Relaxed structures: F-43m GaP(100) on R-3c LaAlO3(01-12)

2 cells of GaP(100) on 1 of LaAlO3(01-12), with [001] along [01-1-1]; the film is strained by −1.6% and −1.8% in the plane and +1.6% along its normal. The learned potential PET-MAD placed the film on the substrate, for up to three pairs of terminations. DFT then relaxed up to 6 Å on each side of the interface, with the rest of the substrate held and the rest of the film rigid, and the same atoms of each slab alone.

The interface (10 Al, 14 Ga, 10 La, 30 O and 14 P atoms), relaxed in r2SCAN+rVV10:
78
Lattice="5.3394 0 0 0 5.3496 0 0 0 51.2" pbc="T T F"
O 5.307 0.325 6.538
La 5.307 2.429 6.81
O 1.272 3.896 8.331
O 3.967 3.921 8.321
Al 5.299 5.266 8.33
O 1.316 1.389 8.571
O 3.975 1.41 8.574
Al 2.634 2.71 8.655
La 2.624 0.03 10.27
O 5.309 5.194 10.302
La 5.296 2.684 10.395
O 2.642 2.849 10.423
O 3.899 1.262 12.143
O 1.229 1.413 12.143
Al 5.309 0 12.249
Al 2.639 2.675 12.249
O 4.049 3.937 12.356
O 1.38 4.087 12.356
La 2.644 0 14.139
O 5.314 0.15 14.139
O 2.644 2.524 14.139
La 5.314 2.675 14.139
O 1.239 3.937 15.922
O 3.909 4.087 15.922
Al 5.319 0 16.029
Al 2.649 2.675 16.029
O 1.39 1.262 16.135
O 4.06 1.413 16.135
La 2.654 0 17.918
La 5.324 2.675 17.918
O 2.654 2.825 17.918
O 5.324 5.199 17.918
O 3.919 1.262 19.701
O 1.249 1.413 19.701
Al 5.332 0.005 19.82
Al 2.661 2.674 19.791
O 4.069 3.947 19.925
O 1.401 4.095 19.929
O 2.651 2.506 21.646
La 0.01 2.678 21.674
O 0.009 0.161 21.752
La 2.67 5.337 21.79
Al 2.696 2.666 23.421
O 4 3.98 23.448
O 1.338 3.96 23.52
Al 5.321 0.022 23.676
O 1.36 1.411 23.743
O 4.051 1.456 23.723
La 0.107 2.732 25.291
O 5.239 5.102 25.513
Ga 4.273 0.03 27.063
P 2.642 3.925 27.659
P 0.196 1.624 28.031
Ga 1.466 0.026 29.214
Ga 4.009 2.807 29.305
P 2.721 1.409 30.647
P 0.064 4.13 30.639
Ga 4.083 0.11 32.029
Ga 1.385 2.768 32.014
P 0.068 1.436 33.401
P 2.738 4.111 33.401
Ga 1.403 0.099 34.781
Ga 4.073 2.774 34.781
P 2.738 1.436 36.16
P 0.068 4.111 36.16
Ga 4.073 0.099 37.54
Ga 1.403 2.774 37.54
P 0.068 1.436 38.92
P 2.738 4.111 38.92
Ga 1.406 0.101 40.292
Ga 4.076 2.776 40.304
P 2.733 1.436 41.666
P 0.074 4.121 41.669
Ga 4.072 0.104 43.072
Ga 1.404 2.776 43.071
P 5.208 1.64 44.535
P 2.931 3.922 44.535
Ga 1.394 0.102 44.682

The strained slab of F-43m GaP(100) alone (14 Ga and 14 P atoms), relaxed in r2SCAN+rVV10:
28
Lattice="5.3394 0 0 0 5.3496 0 0 0 30.24" pbc="T T F"
Ga 4.178 0.117 6.539
P 0.37 1.65 6.745
P 2.646 3.933 6.745
Ga 1.508 0.116 8.214
Ga 4.178 2.792 8.213
P 2.846 1.451 9.609
P 0.17 4.132 9.609
Ga 4.178 0.116 10.99
Ga 1.508 2.791 10.984
P 0.174 1.453 12.365
P 2.844 4.128 12.365
Ga 1.509 0.116 13.744
Ga 4.178 2.791 13.744
P 2.844 1.453 15.124
P 0.174 4.128 15.124
Ga 4.178 0.116 16.504
Ga 1.509 2.791 16.504
P 0.174 1.453 17.884
P 2.844 4.128 17.884
Ga 1.512 0.118 19.256
Ga 4.182 2.793 19.268
P 2.839 1.453 20.63
P 0.179 4.138 20.632
Ga 4.178 0.121 22.035
Ga 1.509 2.793 22.035
P 5.313 1.657 23.499
P 3.037 3.939 23.499
Ga 1.5 0.119 23.646

The interface (10 Al, 14 Ga, 10 La, 30 O and 14 P atoms), relaxed in r2SCAN+rVV10:
78
Lattice="5.3394 0 0 0 5.3496 0 0 0 53.76" pbc="T T F"
O 5.307 0.325 7.311
La 5.307 2.429 7.583
O 1.272 3.896 9.104
O 3.967 3.921 9.094
Al 5.299 5.266 9.103
O 1.316 1.389 9.344
O 3.975 1.41 9.347
Al 2.634 2.71 9.428
La 2.624 0.03 11.043
O 5.309 5.194 11.075
La 5.296 2.684 11.168
O 2.642 2.849 11.196
O 3.899 1.262 12.916
O 1.229 1.413 12.916
Al 5.309 0 13.022
Al 2.639 2.675 13.022
O 4.049 3.937 13.129
O 1.38 4.087 13.129
La 2.644 0 14.912
O 5.314 0.15 14.912
O 2.644 2.524 14.912
La 5.314 2.675 14.912
O 1.239 3.937 16.695
O 3.909 4.087 16.695
Al 5.319 0 16.802
Al 2.649 2.675 16.802
O 1.39 1.262 16.908
O 4.06 1.413 16.908
La 2.654 0 18.691
La 5.324 2.675 18.691
O 2.654 2.825 18.691
O 5.324 5.199 18.691
O 3.919 1.262 20.474
O 1.249 1.413 20.474
Al 2.661 2.68 20.564
Al 5.326 5.342 20.58
O 4.064 3.941 20.66
O 1.397 4.088 20.69
O 2.678 2.561 22.443
La 5.338 2.665 22.41
O 5.307 0.105 22.484
La 2.676 5.338 22.558
Al 2.646 2.659 24.262
O 4.043 3.947 24.298
O 1.293 3.96 24.292
O 3.995 1.348 24.442
O 1.291 1.384 24.367
Al 0.011 5.34 24.392
La 5.272 2.597 25.983
O 0.114 0.109 26.53
P 2.586 3.272 26.991
Ga 1.236 4.909 27.849
Ga 3.366 2.304 28.823
P 5.168 3.444 29.613
P 2.24 0.581 29.741
Ga 0.936 2.008 31.093
Ga 3.68 4.606 31.05
P 4.964 0.632 32.448
P 2.33 3.297 32.46
Ga 3.649 1.965 33.831
Ga 0.979 4.64 33.831
P 2.314 0.628 35.21
P 4.984 3.303 35.21
Ga 0.979 1.965 36.59
Ga 3.649 4.64 36.59
P 4.984 0.628 37.97
P 2.314 3.303 37.97
Ga 3.649 1.965 39.35
Ga 0.979 4.64 39.35
P 2.314 0.627 40.707
P 4.982 3.305 40.736
Ga 0.996 1.947 42.094
Ga 3.631 4.66 42.104
P 4.984 0.634 43.498
P 2.311 3.299 43.496
Ga 3.963 2.281 44.816
Ga 0.667 4.327 44.805
P 4.95 3.347 46.512

The strained slab of F-43m GaP(100) alone (14 Ga and 14 P atoms), relaxed in r2SCAN+rVV10:
28
Lattice="5.3394 0 0 0 5.3496 0 0 0 33.6" pbc="T T F"
P 2.312 3.297 6.872
Ga 3.332 2.297 8.572
Ga 1.314 4.318 8.573
P 2.324 0.632 9.888
P 4.991 3.308 9.89
Ga 0.974 1.956 11.285
Ga 3.667 4.655 11.287
P 4.991 0.631 12.671
P 2.321 3.305 12.657
Ga 3.655 1.967 14.041
Ga 0.985 4.641 14.041
P 2.32 0.629 15.42
P 4.99 3.304 15.42
Ga 0.985 1.967 16.8
Ga 3.655 4.641 16.8
P 4.99 0.629 18.18
P 2.32 3.304 18.18
Ga 3.655 1.967 19.56
Ga 0.985 4.641 19.56
P 2.32 0.628 20.917
P 4.988 3.307 20.946
Ga 1.002 1.949 22.304
Ga 3.637 4.661 22.314
P 4.99 0.636 23.708
P 2.316 3.3 23.706
Ga 3.969 2.282 25.026
Ga 0.672 4.329 25.015
P 4.956 3.348 26.722
